Relaxed structures: SrPtGa

In SrPtGa, every Ga atom was replaced by Al or Pb. Each began in the structure of SrPtGa, and the atoms and the lattice relaxed within its symmetry.

SrPtGa (P213), relaxed in BEEF-vdW (VASP):
{"group": "P2_13", "cell": {"a": 6.815}, "sites": [["Ga", "4a", 0.0917, 0.5917, 0.9083], ["Pt", "4a", 0.1789, 0.3211, 0.6789], ["Sr", "4a", 0.0926, 0.0926, 0.0926]]}

SrPtAl (P213), relaxed in PBEsol (VASP):
{"group": "P2_13", "cell": {"a": 6.673}, "sites": [["Al", "4a", 0.0973, 0.5973, 0.9027], ["Pt", "4a", 0.1761, 0.3239, 0.6761], ["Sr", "4a", 0.0933, 0.0933, 0.0933]]}

SrPtAl (P213), relaxed in BEEF-vdW (VASP):
{"group": "P2_13", "cell": {"a": 6.785}, "sites": [["Al", "4a", 0.0964, 0.5964, 0.9036], ["Pt", "4a", 0.1748, 0.3252, 0.6748], ["Sr", "4a", 0.0951, 0.0951, 0.0951]]}

SrPtPb (P213), relaxed in PBEsol (VASP):
{"group": "P2_13", "cell": {"a": 7.061}, "sites": [["Pb", "4a", 0.0586, 0.5586, 0.9414], ["Pt", "4a", 0.1958, 0.3042, 0.6958], ["Sr", "4a", 0.0625, 0.0625, 0.0625]]}

SrPtPb (P213), relaxed in BEEF-vdW (VASP):
{"group": "P2_13", "cell": {"a": 7.244}, "sites": [["Pb", "4a", 0.0499, 0.5499, 0.9501], ["Pt", "4a", 0.1998, 0.3002, 0.6998], ["Sr", "4a", 0.0529, 0.0529, 0.0529]]}

SrPtAl (P213), held on the lattice of SrPtGa, relaxed in r2SCAN (VASP):
{"group": "P2_13", "cell": {"a": 6.704}, "sites": [["Al", "4a", 0.098, 0.598, 0.902], ["Pt", "4a", 0.1736, 0.3264, 0.6736], ["Sr", "4a", 0.0947, 0.0947, 0.0947]]}

SrPtAl (P213), held on the lattice of SrPtGa, relaxed in PBEsol (VASP):
{"group": "P2_13", "cell": {"a": 6.665}, "sites": [["Al", "4a", 0.0972, 0.5972, 0.9028], ["Pt", "4a", 0.1762, 0.3238, 0.6762], ["Sr", "4a", 0.0936, 0.0936, 0.0936]]}

SrPtAl (P213), held on the lattice of SrPtGa, relaxed in BEEF-vdW (VASP):
{"group": "P2_13", "cell": {"a": 6.816}, "sites": [["Al", "4a", 0.0968, 0.5968, 0.9032], ["Pt", "4a", 0.1744, 0.3256, 0.6744], ["Sr", "4a", 0.0941, 0.0941, 0.0941]]}
